Relaxed point defects in Ca4Bi2O (I4/mmm)

Each is one defect in a periodic cell, named by the atoms that it adds and removes. Nearby atoms may have rearranged, and its site needn't be the most stable one. Unless it was free, the lattice is the bulk crystal's, which may come from another functional.

One interstitial F atom (Bi14Ca28FO7, charge -1), relaxed in r2SCAN+rVV10:
50
Lattice="9.4293 -4.7146 0 2.3573 7.072 -8.2161 2.3573 7.072 8.2161" pbc="T T T"
O 11.788 2.387 -8.056
Ca 7.01 4.723 -8.14
Bi 4.63 4.656 -5.873
Bi 9.403 4.701 -5.86
Ca 11.77 2.348 -5.572
Ca 7.041 2.346 -5.549
Ca 7.07 7.07 -5.536
Ca 9.427 -0.248 -2.879
Ca 4.761 4.68 -2.657
Ca 9.436 4.703 -2.673
Ca 4.721 9.442 -2.675
Bi 2.343 6.977 -2.373
Bi 11.81 7.16 -2.375
Bi 7.09 2.274 -2.318
Bi 7.078 7.068 -2.336
Bi 2.5 2.318 -2.167
O 9.458 4.707 -0.259
O 4.691 9.44 -0.258
Ca 9.447 2.322 -0.063
Ca 11.789 4.714 -0.13
Ca 4.725 7.07 -0.056
Ca 9.425 7.078 -0.052
Ca 4.7 11.821 -0.065
Ca 2.377 4.675 -0.021
O 4.767 4.703 -0.019
Ca 7.128 4.712 0.003
Ca 7.021 9.435 0.001
O 9.384 9.438 -0.015
Ca 11.772 9.466 -0.021
Ca 9.427 -2.36 0.091
Ca 2.356 0.011 0.065
Ca 7.076 -0.009 0.07
Ca 4.777 2.347 0.078
O 4.714 -0.001 0.244
O 9.433 -0.034 0.167
Bi 2.392 6.981 2.153
Bi 11.756 7.16 2.159
Bi 7.155 2.424 2.341
Bi 7.071 7.069 2.285
Bi 2.384 2.374 2.352
Ca 9.447 0.007 2.642
Ca 4.74 4.732 2.67
Ca 9.704 4.695 2.901
Ca 4.455 9.443 2.893
F 11.779 4.716 4.142
Ca 11.794 2.604 5.336
Ca 7.077 7.066 5.457
Ca 7.033 2.387 5.554
Bi 4.707 4.794 5.897
Bi 9.291 4.752 6.056

One interstitial F atom (Bi14Ca28FO7, charge +1), loosely relaxed in r2SCAN+rVV10:
50
Lattice="9.4293 -4.7146 0 2.3573 7.072 -8.2161 2.3573 7.072 8.2161" pbc="T T T"
Bi 4.655 4.739 -5.952
Bi 9.456 4.417 -5.859
Ca 7.025 7.037 -5.582
Ca 6.749 2.473 -5.321
Ca 2.704 7.183 -5.308
Ca 4.73 9.444 -2.767
Ca 4.709 4.715 -2.693
Ca 9.443 0.05 -2.615
Ca 9.398 4.682 -2.595
Bi 2.4 2.384 -2.363
Bi 7.014 7.045 -2.328
Bi 11.795 7.002 -2.283
Bi 7.004 2.318 -2.24
Bi 2.41 7.057 -2.24
O 9.358 4.629 -0.255
O 9.388 9.417 -0.299
Ca 11.783 9.508 -0.261
Ca 9.461 -2.388 -0.076
Ca 2.365 -0.012 -0.101
O 9.419 -0.041 -0.076
Ca 7.06 9.397 -0.07
Ca 9.399 11.736 -0.058
Ca 7.059 -0.055 -0.01
Ca 4.723 2.331 0.018
Ca 9.398 2.316 -0.02
Ca 11.752 4.631 0.001
Ca 2.365 4.706 0.001
Ca 7.07 4.704 -0.032
Ca 4.715 7.056 0.036
Ca 4.674 11.849 0.011
O 4.715 4.698 0.123
Ca 9.547 7.045 0.126
O 4.715 -0.057 0.156
O 4.664 9.469 0.251
F 10.869 5.781 1.692
Bi 7.07 2.241 2.324
Bi 11.765 2.309 2.322
Bi 2.381 2.378 2.266
Bi 7.123 7.028 2.28
Bi 11.77 8.101 2.479
Ca 4.722 4.691 2.634
Ca 4.774 9.341 2.63
Ca 9.469 -0.024 2.746
Ca 9.359 4.547 2.755
Ca 7.066 7.042 5.442
Ca 6.998 2.269 5.544
Ca 2.411 7.062 5.509
Bi 4.705 4.69 5.865
Bi 9.431 4.785 5.851
O 2.393 7.095 7.887

One interstitial F atom (Bi14Ca28FO7, atomic moments summing to 0.7 μB), relaxed in r2SCAN+rVV10:
50
Lattice="9.4293 -4.7146 0 2.3573 7.072 -8.2161 2.3573 7.072 8.2161" pbc="T T T"
Bi 9.42 4.741 -5.937
Bi 4.704 4.769 -5.898
Ca 7.01 2.437 -5.484
Ca 7.073 7.075 -5.538
Ca 2.401 7.157 -5.464
Ca 9.441 0.035 -2.672
Ca 9.442 4.714 -2.733
Ca 4.713 9.429 -2.731
Ca 4.75 4.73 -2.646
Bi 2.38 2.34 -2.362
Bi 7.11 2.388 -2.302
Bi 11.776 7.025 -2.26
Bi 2.385 7.12 -2.27
Bi 7.081 7.075 -2.29
O 9.424 -0.018 -0.198
Ca 9.427 -2.352 -0.08
O 4.716 0.002 -0.053
Ca 7.075 -0.005 -0.054
Ca 2.369 4.655 -0.075
O 4.747 4.688 -0.119
O 9.406 9.453 -0.095
Ca 2.359 0.009 -0.043
Ca 9.453 2.317 0.03
Ca 4.742 2.35 -0.038
Ca 7.11 4.71 0.03
Ca 4.712 7.032 0.05
Ca 7.042 9.432 0.038
Ca 11.78 9.484 -0.049
Ca 4.692 11.824 0.042
Ca 11.791 4.716 0.09
Ca 9.44 7.105 0.054
O 9.465 4.706 0.199
O 4.686 9.43 0.202
Bi 7.084 2.321 2.318
Bi 2.358 2.367 2.284
F 11.786 4.641 2.339
Bi 7.068 7.077 2.328
Bi 2.348 6.604 2.376
Bi 11.792 7.473 2.362
Ca 4.809 4.627 2.75
Ca 9.535 4.714 2.653
Ca 4.609 9.46 2.655
Ca 9.34 -0.083 2.772
Ca 7.074 7.073 5.509
Ca 7.054 2.346 5.578
Ca 2.359 7.037 5.562
Bi 4.692 4.683 5.927
Bi 9.416 4.717 5.854
O 2.366 7.096 8.045
Ca 7.054 4.724 8.185

One interstitial Cu atom (Bi14Ca28CuO7, charge +1), loosely relaxed in r2SCAN+rVV10:
50
Lattice="9.4293 -4.7146 0 2.3573 7.072 -8.2161 2.3573 7.072 8.2161" pbc="T T T"
Bi 4.758 4.748 -5.93
Bi 9.44 4.712 -5.945
Ca 7.065 2.363 -5.525
Ca 2.373 7.088 -5.501
Ca 7.069 7.081 -5.48
Ca 4.707 4.744 -2.709
Ca 9.432 4.712 -2.728
Ca 4.732 9.423 -2.731
Ca 9.431 0.176 -2.593
Bi 2.308 2.377 -2.384
Bi 7.051 2.408 -2.306
Bi 11.798 2.41 -2.271
Bi 11.773 7.015 -2.28
Bi 7.075 7.069 -2.293
O 4.72 0.001 -0.168
Ca 9.429 -2.361 -0.055
O 9.434 0.031 -0.056
Ca 2.367 -0.011 -0.03
Ca 7.071 0.015 -0.032
Ca 4.687 2.361 -0.033
Ca 9.41 2.384 0.033
Ca 2.351 4.74 0.01
O 4.688 4.722 0.003
Ca 7.04 4.72 -0.019
Ca 4.723 7.086 0.018
Ca 9.426 7.059 0.013
Ca 7.114 9.417 -0.02
O 9.466 9.424 -0.011
Ca 11.803 9.401 0.007
Ca 4.733 11.757 0.031
O 9.411 4.718 0.112
Ca 11.787 4.712 0.073
O 4.743 9.429 0.121
Bi 7.028 2.321 2.29
Bi 2.343 2.363 2.268
Bi 7.075 7.068 2.31
Bi 11.769 2.392 2.39
Bi 11.803 7.034 2.391
Ca 9.259 4.712 2.599
Ca 4.885 9.432 2.601
Ca 9.394 -0.006 2.718
Ca 4.716 4.716 2.688
Cu 11.785 4.699 4.126
Ca 7.093 2.318 5.508
Ca 7.077 7.07 5.523
Ca 2.361 6.883 5.626
Bi 9.485 4.702 5.827
Bi 4.745 4.666 5.91
Ca 7.099 4.715 8.175
O 2.366 7.039 8.157

One interstitial Cu atom (Bi14Ca28CuO7, charge -1), loosely relaxed in r2SCAN+rVV10:
50
Lattice="9.4293 -4.7146 0 2.3573 7.072 -8.2161 2.3573 7.072 8.2161" pbc="T T T"
Bi 4.749 4.733 -5.957
Bi 9.432 4.721 -5.948
Ca 11.773 2.365 -5.56
Ca 7.089 2.353 -5.539
Ca 7.072 7.08 -5.514
Ca 9.435 0.049 -2.716
Ca 4.715 4.713 -2.693
Ca 9.446 4.706 -2.701
Ca 4.7 9.414 -2.72
Bi 2.386 2.359 -2.337
Bi 7.082 2.385 -2.34
Bi 11.787 7.046 -2.334
Bi 2.367 7.095 -2.323
Bi 7.076 7.078 -2.313
Ca 9.42 -2.359 -0.059
Ca 2.359 0.019 -0.059
O 4.717 -0.002 -0.147
Ca 2.356 4.688 -0.059
O 4.718 4.71 -0.079
O 9.429 9.425 -0.073
Ca 11.78 9.448 -0.069
Ca 7.068 -0.008 -0.047
O 9.43 -0.006 -0.02
Ca 4.737 2.351 -0.032
Ca 9.436 2.352 -0.015
Ca 7.075 4.715 -0.039
O 9.437 4.712 0.006
Ca 11.797 4.71 0.026
Ca 4.707 7.066 -0.022
Ca 9.44 7.067 -0.021
O 4.721 9.433 0.045
Ca 7.076 9.42 -0.031
Ca 4.717 11.792 -0.023
Bi 2.361 2.348 2.258
Bi 7.058 2.342 2.265
Bi 2.367 6.998 2.258
Bi 7.079 7.063 2.28
Bi 11.796 7.141 2.253
Ca 9.438 0.004 2.642
Ca 9.356 4.704 2.639
Ca 4.778 9.438 2.632
Ca 4.695 4.724 2.667
Cu 11.783 4.702 4.037
Ca 7.093 2.347 5.511
Ca 2.359 7.013 5.508
Ca 7.08 7.077 5.522
Bi 4.707 4.683 5.874
Bi 9.407 4.731 5.896
O 2.362 7.071 8.146
Ca 7.056 4.712 8.173

One interstitial Cu atom (Bi14Ca28CuO7, atomic moments summing to 0.4 μB), relaxed in r2SCAN+rVV10:
50
Lattice="9.4293 -4.7146 0 2.3573 7.072 -8.2161 2.3573 7.072 8.2161" pbc="T T T"
Bi 9.434 4.724 -5.935
Bi 4.757 4.751 -5.918
Ca 7.083 2.363 -5.53
Ca 2.362 7.082 -5.508
Ca 7.068 7.077 -5.477
Ca 4.707 4.733 -2.693
Ca 9.437 4.713 -2.722
Ca 4.716 9.422 -2.731
Ca 9.433 0.124 -2.626
Bi 2.336 2.372 -2.366
Bi 7.069 2.4 -2.312
Bi 11.778 7.02 -2.282
Bi 2.376 7.115 -2.276
Bi 7.076 7.07 -2.281
O 4.716 0.001 -0.166
Ca 9.425 -2.359 -0.052
O 9.427 0.014 -0.065
Ca 2.362 0 -0.032
Ca 7.067 0.005 -0.029
Ca 4.708 2.356 -0.02
Ca 9.424 2.371 0.027
Ca 2.348 4.713 -0.01
O 4.698 4.717 -0.001
Ca 7.054 4.718 -0.002
Ca 4.712 7.076 0.023
Ca 9.435 7.063 0.023
Ca 7.095 9.424 -0.004
O 9.449 9.426 -0.009
Ca 11.793 9.424 -0.014
Ca 4.727 11.771 0.028
O 9.422 4.715 0.102
Ca 11.791 4.713 0.085
O 4.731 9.429 0.115
Bi 2.348 2.349 2.282
Bi 7.037 2.328 2.3
Bi 7.074 7.069 2.314
Bi 11.777 2.348 2.364
Bi 11.8 7.087 2.368
Ca 9.307 4.707 2.622
Ca 4.842 9.437 2.622
Ca 9.418 -0.004 2.704
Ca 4.704 4.711 2.681
Cu 11.79 4.706 4.095
Ca 7.092 2.332 5.519
Ca 7.075 7.075 5.541
Ca 2.361 6.943 5.591
Bi 4.727 4.668 5.899
Bi 9.462 4.703 5.858
O 2.362 7.053 8.141
Ca 7.079 4.716 8.188

One interstitial N atom (Bi14Ca28NO7, charge -3), loosely relaxed in r2SCAN+rVV10:
50
Lattice="9.4293 -4.7146 0 2.3573 7.072 -8.2161 2.3573 7.072 8.2161" pbc="T T T"
Ca 6.972 4.723 -8.105
O 11.795 2.409 -7.999
Bi 4.618 4.671 -5.856
Bi 9.391 4.705 -5.848
Ca 7.053 2.32 -5.556
Ca 11.75 2.337 -5.59
Ca 7.067 7.071 -5.523
Ca 9.428 -0.435 -2.992
Ca 9.434 4.698 -2.673
Ca 4.711 9.451 -2.674
Ca 4.778 4.655 -2.644
Bi 2.364 6.971 -2.396
Bi 11.787 7.162 -2.393
Bi 7.102 2.268 -2.32
Bi 7.08 7.068 -2.326
Bi 2.587 2.294 -2.12
O 9.466 4.694 -0.316
O 4.682 9.449 -0.316
Ca 9.465 2.293 -0.082
Ca 2.384 4.637 -0.058
Ca 11.788 4.714 -0.14
Ca 4.717 7.065 -0.055
Ca 9.425 7.082 -0.051
Ca 11.77 9.505 -0.062
Ca 4.683 11.848 -0.081
O 4.8 4.7 -0.009
Ca 7.157 4.706 0.026
Ca 6.991 9.442 0.023
O 9.351 9.441 -0.005
Ca 9.43 -2.359 0.088
Ca 2.358 0.028 0.07
Ca 7.074 -0.031 0.068
Ca 4.818 2.341 0.111
O 9.422 -0.055 0.214
O 4.715 0.001 0.308
Bi 2.393 6.914 2.088
Bi 11.743 7.234 2.092
Bi 7.063 7.077 2.284
Bi 2.387 2.378 2.369
Bi 7.161 2.416 2.357
Ca 9.472 0.017 2.624
Ca 4.732 4.748 2.657
Ca 9.901 4.69 3.005
Ca 4.261 9.439 3
N 11.789 4.718 4.144
Ca 11.807 2.796 5.221
Ca 7.073 7.072 5.436
Ca 7.019 2.414 5.569
Bi 4.701 4.792 5.899
Bi 9.211 4.765 6.102

One interstitial N atom (Bi14Ca28NO7, charge -1), relaxed in r2SCAN+rVV10:
50
Lattice="9.4293 -4.7146 0 2.3573 7.072 -8.2161 2.3573 7.072 8.2161" pbc="T T T"
Bi 4.724 4.71 -5.895
Bi 9.422 4.712 -5.9
Ca 7.079 2.346 -5.518
Ca 11.774 2.337 -5.513
Ca 7.07 7.062 -5.541
Ca 4.721 4.721 -2.679
Ca 9.434 4.718 -2.683
Ca 4.728 9.422 -2.694
Ca 9.438 -0.002 -2.577
Bi 11.803 7.06 -2.527
Bi 2.372 2.346 -2.306
Bi 7.064 2.362 -2.304
Bi 2.369 7.066 -2.31
Bi 7.065 7.071 -2.325
N 11.787 7.067 -0.061
Ca 9.415 -2.395 0.002
O 0.024 0.01 -0.022
Ca 2.356 -0.03 0
O 4.722 -0.004 0.002
Ca 7.063 0 0.001
O 9.431 -0.002 0.004
Ca 4.718 2.358 0.002
Ca 9.442 2.391 -0.001
Ca 2.37 4.71 0.004
O 4.711 4.718 0.007
Ca 7.077 4.747 -0.002
O 9.405 4.701 -0.039
Ca 11.786 4.789 -0.005
Ca 4.699 7.092 0.006
Ca 9.501 7.075 -0.009
Ca 11.787 9.345 -0.002
O 4.734 9.413 0.001
Ca 7.073 9.429 -0.001
O 9.411 9.441 -0.024
Ca 4.645 11.78 -0.002
Ca 9.447 11.762 -0.004
Bi 2.363 2.344 2.307
Bi 7.066 2.373 2.307
Bi 11.782 2.365 2.313
Bi 7.067 7.076 2.324
Bi 11.776 7.076 2.517
Ca 9.426 0.004 2.568
Ca 4.714 4.724 2.675
Ca 9.434 4.734 2.71
Ca 4.7 9.442 2.689
Ca 7.079 2.351 5.53
Ca 2.366 7.062 5.528
Ca 7.075 7.063 5.541
Bi 4.726 4.71 5.889
Bi 9.436 4.71 5.911

One interstitial N atom (Bi14Ca28NO7, charge +1), relaxed in r2SCAN+rVV10:
50
Lattice="9.4293 -4.7146 0 2.3573 7.072 -8.2161 2.3573 7.072 8.2161" pbc="T T T"
Bi 4.703 4.731 -5.895
Bi 9.432 4.733 -5.897
Ca 7.014 2.406 -5.541
Ca 2.389 7.116 -5.526
Ca 7.064 7.07 -5.532
Ca 4.726 4.717 -2.689
Ca 9.399 4.669 -2.674
Ca 4.774 9.377 -2.677
Ca 9.449 -0.015 -2.52
Bi 11.839 7.044 -2.366
Bi 7.084 2.322 -2.334
Bi 2.372 2.371 -2.309
Bi 2.357 7.044 -2.322
Bi 7.08 7.055 -2.328
Ca 9.425 -2.388 0.002
O 0.02 0.011 -0.005
Ca 2.36 -0.014 0.002
O 4.711 0.008 0.01
Ca 7.046 -0.003 -0.009
O 9.431 -0.003 -0.002
Ca 4.719 2.357 0
Ca 9.434 2.382 -0.006
Ca 2.387 4.712 0.009
O 4.722 4.705 -0.008
Ca 7.073 4.728 -0.007
O 9.412 4.698 -0.034
Ca 11.788 4.735 0.002
Ca 4.716 7.067 0.001
Ca 9.446 7.072 -0.007
N 11.789 7.07 -0.003
O 4.728 9.402 0.019
Ca 7.074 9.428 -0.005
Ca 11.789 9.405 -0.01
O 9.42 9.453 -0.032
Ca 4.702 11.782 -0.002
Bi 7.065 2.345 2.305
Bi 11.763 2.344 2.327
Bi 2.345 2.384 2.33
Bi 7.074 7.069 2.323
Bi 11.738 7.096 2.36
Ca 9.408 0.01 2.516
Ca 4.721 4.72 2.692
Ca 9.377 4.674 2.691
Ca 4.753 9.389 2.662
Ca 2.418 7.103 5.539
Ca 7.069 7.065 5.522
Ca 7.034 2.392 5.553
Bi 4.72 4.716 5.889
Bi 9.457 4.73 5.888
Ca 7.074 4.717 8.21

One interstitial N atom (Bi14Ca28NO7, charge -2, atomic moments summing to 0.6 μB), loosely relaxed in r2SCAN+rVV10:
50
Lattice="9.4293 -4.7146 0 2.3573 7.072 -8.2161 2.3573 7.072 8.2161" pbc="T T T"
Ca 6.998 4.705 -8.105
O 11.787 2.382 -7.95
Bi 4.641 4.651 -5.863
Bi 9.403 4.689 -5.845
Ca 7.049 2.315 -5.56
Ca 11.77 2.325 -5.559
Ca 7.066 7.048 -5.526
Ca 9.422 -0.283 -2.905
Ca 9.444 4.686 -2.658
Ca 4.716 9.44 -2.662
Ca 4.759 4.65 -2.636
Bi 11.807 7.157 -2.366
Bi 7.095 2.261 -2.304
Bi 2.36 6.984 -2.347
Bi 7.084 7.062 -2.306
Bi 2.526 2.287 -2.131
O 4.694 9.437 -0.258
O 9.463 4.69 -0.246
Ca 9.454 2.299 -0.058
O 4.773 4.679 -0.073
Ca 11.796 4.709 -0.101
Ca 4.696 11.839 -0.081
Ca 2.379 4.629 -0.049
Ca 7.129 4.688 0.014
Ca 4.719 7.053 -0.047
Ca 9.428 7.065 -0.043
Ca 7.014 9.432 0.029
O 9.381 9.42 0.042
Ca 11.781 9.474 -0.037
Ca 9.431 -2.377 0.095
Ca 2.349 0.001 0.074
Ca 7.075 -0.038 0.078
Ca 4.786 2.321 0.091
O 9.426 -0.058 0.181
O 4.717 -0.021 0.28
Bi 2.398 6.907 2.065
Bi 11.757 7.137 2.152
Bi 7.142 2.403 2.342
Bi 7.06 7.049 2.276
Bi 2.388 2.362 2.365
Ca 9.47 -0.001 2.639
Ca 4.725 4.718 2.701
Ca 9.733 4.735 2.913
Ca 4.408 9.478 2.921
N 11.78 5.026 3.908
Ca 11.775 2.963 5.108
Ca 7.038 2.394 5.545
Ca 7.072 7.054 5.451
Bi 4.713 4.774 5.921
Bi 9.255 4.739 6.09

One interstitial N atom (Bi14Ca28NO7, atomic moments summing to 0.6 μB), loosely relaxed in r2SCAN+rVV10:
50
Lattice="9.4293 -4.7146 0 2.3573 7.072 -8.2161 2.3573 7.072 8.2161" pbc="T T T"
Bi 4.713 4.723 -5.9
Bi 9.428 4.721 -5.899
Ca 7.034 2.388 -5.522
Ca 2.376 7.094 -5.516
Ca 7.069 7.064 -5.538
Ca 4.72 4.721 -2.683
Ca 9.411 4.687 -2.673
Ca 4.755 9.394 -2.688
Ca 9.444 -0.008 -2.55
Bi 11.813 7.061 -2.443
Bi 7.068 2.343 -2.316
Bi 2.373 2.36 -2.313
Bi 2.364 7.055 -2.319
Bi 7.073 7.062 -2.327
Ca 9.418 -2.389 0
O 0.022 0.011 -0.013
Ca 2.359 -0.02 -0.002
O 4.716 0.003 0.007
Ca 7.054 -0.002 -0.003
O 9.431 -0.002 0.004
Ca 4.718 2.358 -0.001
Ca 9.44 2.383 -0.007
Ca 2.378 4.712 0.003
O 4.716 4.711 0.006
Ca 7.075 4.735 -0.007
O 9.41 4.698 -0.047
Ca 11.788 4.756 -0.007
Ca 4.705 7.078 0.002
Ca 9.47 7.072 -0.01
N 11.788 7.069 -0.01
O 4.731 9.407 0.014
Ca 7.074 9.429 -0.006
O 9.416 9.447 -0.037
Ca 11.788 9.381 -0.005
Ca 4.678 11.781 -0.005
Bi 2.359 2.364 2.312
Bi 7.065 2.356 2.309
Bi 11.773 2.351 2.319
Bi 7.075 7.068 2.318
Bi 11.765 7.079 2.435
Ca 9.417 0.003 2.553
Ca 4.716 4.724 2.685
Ca 9.401 4.692 2.708
Ca 4.74 9.405 2.678
Ca 7.051 2.379 5.546
Ca 2.393 7.091 5.537
Ca 7.073 7.063 5.53
Bi 4.721 4.716 5.887
Bi 9.443 4.724 5.898
Ca 7.084 4.705 8.207

One interstitial Cl atom (Bi14Ca28ClO7, charge -1), relaxed in r2SCAN+rVV10:
50
Lattice="9.4293 -4.7146 0 2.3573 7.072 -8.2161 2.3573 7.072 8.2161" pbc="T T T"
Ca 6.991 4.728 -8.154
Bi 4.64 4.711 -5.911
Bi 9.459 4.724 -5.913
Ca 7.072 2.354 -5.61
Ca 7.066 7.073 -5.581
Ca 11.771 2.382 -5.514
Ca 9.419 0.01 -2.714
Ca 4.772 4.694 -2.716
Ca 9.447 4.712 -2.691
Ca 4.711 9.431 -2.681
Bi 7.095 2.343 -2.353
Bi 2.384 7.047 -2.361
Bi 11.763 7.092 -2.365
Bi 7.081 7.069 -2.345
Bi 2.631 2.314 -2.226
O 9.428 -0.036 -0.211
Ca 9.43 -2.359 -0.086
Ca 9.449 2.318 -0.067
Ca 2.39 4.641 -0.1
O 9.453 4.709 -0.112
O 4.699 9.431 -0.134
Ca 11.762 9.502 -0.097
Ca 4.697 11.822 -0.071
Ca 2.37 0.026 -0.016
Ca 7.064 -0.031 -0.017
O 4.776 4.697 0.017
Ca 7.113 4.71 -0.032
Ca 11.791 4.709 -0.046
Ca 4.713 7.051 -0.042
Ca 9.442 7.092 -0.038
Ca 7.04 9.431 -0.025
Ca 4.796 2.338 0.054
O 9.379 9.443 0.06
O 4.715 -0.001 0.247
Bi 2.352 6.883 2.134
Bi 11.808 7.256 2.137
Bi 2.331 2.353 2.303
Bi 7.142 2.364 2.291
Bi 7.071 7.069 2.253
Ca 4.716 4.714 2.61
Ca 9.453 -0.021 2.693
Ca 9.459 4.703 2.72
Ca 4.683 9.432 2.732
Cl 11.776 4.715 4.146
Ca 7.075 7.067 5.403
Ca 7.023 2.377 5.485
Ca 2.376 7.062 5.502
Bi 4.708 4.722 5.862
Bi 9.153 4.754 5.997
O 11.796 2.394 7.993

One interstitial Cl atom (Bi14Ca28ClO7, charge +1), loosely relaxed in r2SCAN+rVV10:
50
Lattice="9.4293 -4.7146 0 2.3573 7.072 -8.2161 2.3573 7.072 8.2161" pbc="T T T"
Bi 4.711 4.724 -5.972
Bi 9.396 4.663 -5.882
Ca 7.058 2.362 -5.577
Ca 11.772 2.321 -5.471
Ca 7.058 7.093 -5.451
Ca 9.025 0.152 -2.916
Ca 5.066 4.873 -2.908
Ca 9.379 4.651 -2.668
Ca 4.743 9.332 -2.602
Bi 2.34 3.678 -2.407
Bi 6.986 2.399 -2.252
Bi 11.73 6.91 -2.273
Bi 2.333 6.896 -2.238
Bi 7.14 7.037 -2.226
O 4.682 0.014 -0.189
Ca 2.343 -0.088 -0.064
O 4.695 9.361 -0.069
Ca 9.461 -2.294 -0.039
Ca 4.626 2.435 -0.007
O 9.448 9.399 0.047
Ca 11.803 9.413 0.016
Ca 4.711 11.714 -0.002
Ca 9.424 11.754 -0.004
Ca 7.028 0.005 0.109
Ca 9.371 2.317 0.126
Ca 11.777 4.644 0.085
Ca 4.731 7.034 0.139
Ca 9.443 7.032 0.056
Ca 7.069 9.374 0.052
Ca 7.052 4.7 0.157
O 9.414 4.661 0.153
O 9.364 0.009 0.387
O 4.723 4.729 0.428
Ca 2.331 4.815 0.413
Bi 2.312 2.241 2.319
Bi 11.814 7.062 2.259
Bi 7.012 2.323 2.388
Bi 7.103 7.095 2.397
Bi 11.771 2.433 2.46
Ca 9.319 -0.06 2.75
Ca 9.416 4.685 2.695
Ca 4.742 4.684 2.788
Ca 4.718 9.433 2.885
Cl 4.694 7.936 5.499
Ca 11.619 2.106 5.586
Ca 7.076 2.296 5.581
Ca 7.22 6.891 5.589
Bi 4.711 4.498 5.933
Bi 9.493 4.656 5.927
O 2.37 7.057 8.01

One interstitial Cl atom (Bi14Ca28ClO7, atomic moments summing to 0.7 μB), relaxed in r2SCAN+rVV10:
50
Lattice="9.4293 -4.7146 0 2.3573 7.072 -8.2161 2.3573 7.072 8.2161" pbc="T T T"
Bi 9.391 4.702 -5.88
Bi 4.692 4.765 -5.942
Ca 7.086 2.382 -5.543
Ca 2.381 7.082 -5.387
Ca 7.004 7.087 -5.391
Ca 4.838 4.831 -2.782
Ca 9.302 0.12 -2.749
Ca 9.408 4.695 -2.661
Ca 4.686 9.338 -2.551
Bi 11.734 6.987 -2.265
Bi 11.756 2.302 -2.208
Bi 7.066 2.42 -2.248
Bi 2.372 3.012 -2.194
Bi 7.09 7.01 -2.212
Ca 2.341 0.026 -0.222
O 4.678 0.035 -0.241
Ca 9.43 -2.313 0.018
O 4.687 9.383 -0.032
Ca 11.797 9.436 0.038
Ca 4.733 11.747 -0.001
Ca 9.392 11.782 -0.014
Ca 7.034 0.017 0.088
Ca 4.675 2.427 0.076
Ca 9.371 2.364 0.108
Ca 7.052 4.73 0.139
Ca 11.775 4.692 0.082
Ca 4.707 7.061 0.132
Ca 9.454 7.059 0.064
Ca 7.067 9.361 0.1
O 9.458 9.417 0.105
O 9.411 4.708 0.18
O 9.367 0.024 0.292
Ca 2.333 4.81 0.271
O 4.714 4.755 0.384
Bi 11.841 7.096 2.324
Bi 2.313 2.29 2.365
Bi 7.003 2.337 2.395
Bi 11.695 2.419 2.379
Bi 7.151 7.101 2.36
Ca 9.353 -0.028 2.714
Ca 9.413 4.728 2.704
Ca 4.722 4.762 2.814
Ca 4.703 9.413 2.905
Cl 4.704 7.323 4.896
Ca 11.559 2.245 5.577
Ca 7.08 2.293 5.579
Ca 7.279 7.067 5.585
Bi 9.455 4.716 5.938
Bi 4.705 4.36 5.978
O 2.367 7.083 7.948

One interstitial B atom (BBi14Ca28O7, charge +3), loosely relaxed in r2SCAN+rVV10:
50
Lattice="9.4293 -4.7146 0 2.3573 7.072 -8.2161 2.3573 7.072 8.2161" pbc="T T T"
O 11.782 2.348 -8.117
Bi 4.679 4.717 -5.959
Bi 9.396 4.668 -5.992
Ca 2.443 7.14 -5.605
Ca 7.004 2.407 -5.531
Ca 7.046 7.054 -5.545
Ca 9.417 4.699 -3.004
Ca 4.722 4.714 -2.794
Ca 4.951 9.448 -2.804
Ca 9.406 -0.028 -2.641
Bi 11.75 2.3 -2.392
Bi 11.787 7.142 -2.392
Bi 2.362 2.408 -2.264
Bi 7.121 2.422 -2.277
Bi 7.147 6.967 -2.298
Ca 12.056 4.732 -0.549
O 4.808 9.444 -0.352
Ca 4.758 7.101 -0.072
Ca 7.093 9.449 -0.062
Ca 4.776 11.809 -0.094
Ca 9.441 -2.338 0.031
Ca 2.368 0.026 -0.011
O 4.706 0.03 -0.026
Ca 7.052 0.019 0.016
Ca 9.435 2.338 0.04
Ca 4.694 2.38 0.021
Ca 2.359 4.748 -0.007
Ca 6.997 4.719 0.049
Ca 9.439 7.11 0.038
O 9.429 9.408 -0.043
Ca 11.786 9.423 -0.01
O 9.431 0.038 0.066
O 4.708 4.774 0.175
O 9.722 4.728 0.612
B 10.718 4.74 1.557
Bi 7.011 2.31 2.321
Bi 2.363 2.422 2.291
Bi 11.704 2.659 2.29
Bi 11.673 6.825 2.3
Bi 6.986 7.167 2.301
Ca 9.374 -0.019 2.641
Ca 4.717 4.708 2.645
Ca 4.783 9.487 2.818
Ca 8.75 4.744 3.164
Ca 11.805 2.44 5.526
Ca 7.057 2.312 5.57
Ca 7.066 7.167 5.602
Bi 4.761 4.791 5.839
Bi 9.469 4.73 6.038
Ca 7.061 4.729 8.178

One interstitial B atom (BBi14Ca28O7, charge +1), relaxed in r2SCAN+rVV10:
50
Lattice="9.4293 -4.7146 0 2.3573 7.072 -8.2161 2.3573 7.072 8.2161" pbc="T T T"
Bi 4.706 4.737 -5.98
Bi 9.377 4.702 -5.995
Ca 11.777 2.385 -5.556
Ca 7.028 2.387 -5.531
Ca 7.057 7.087 -5.502
Ca 9.432 0.058 -2.871
Ca 9.406 4.722 -2.781
Ca 4.694 4.751 -2.765
Ca 4.694 9.438 -2.703
Bi 7.061 2.389 -2.352
Bi 7.036 7.054 -2.357
Bi 11.753 7.061 -2.394
Bi 2.331 2.392 -2.346
Bi 11.746 2.351 -2.328
O 4.72 0.01 -0.214
O 4.688 9.453 -0.177
O 9.422 9.461 -0.212
Ca 2.353 0.01 -0.061
Ca 7.07 0.026 -0.058
Ca 7.03 4.744 -0.051
Ca 11.758 4.745 -0.069
Ca 9.394 7.102 -0.087
Ca 7.049 9.445 -0.088
Ca 11.766 9.448 -0.115
Ca 4.705 11.79 -0.067
Ca 9.42 -2.342 -0.042
Ca 4.707 2.372 -0.023
Ca 9.388 2.384 -0.016
Ca 2.324 4.725 -0.017
O 9.393 4.743 0.032
Ca 4.692 7.107 -0.036
O 9.419 0.025 0.146
O 4.669 4.746 0.055
Bi 11.76 7.147 2.2
Bi 2.347 2.349 2.277
Bi 7.028 2.374 2.269
Bi 7.033 7.141 2.26
Bi 11.755 2.459 2.352
Ca 9.323 4.79 2.536
Ca 9.379 0.003 2.598
Ca 4.71 4.727 2.625
Ca 4.678 9.503 2.709
B 11.717 4.662 4.107
Ca 7.043 2.34 5.484
Ca 7.062 7.108 5.501
Ca 2.379 6.926 5.569
Bi 4.738 4.717 5.828
Bi 9.528 4.719 5.766
O 11.781 2.359 8.071
Ca 7.046 4.729 8.131
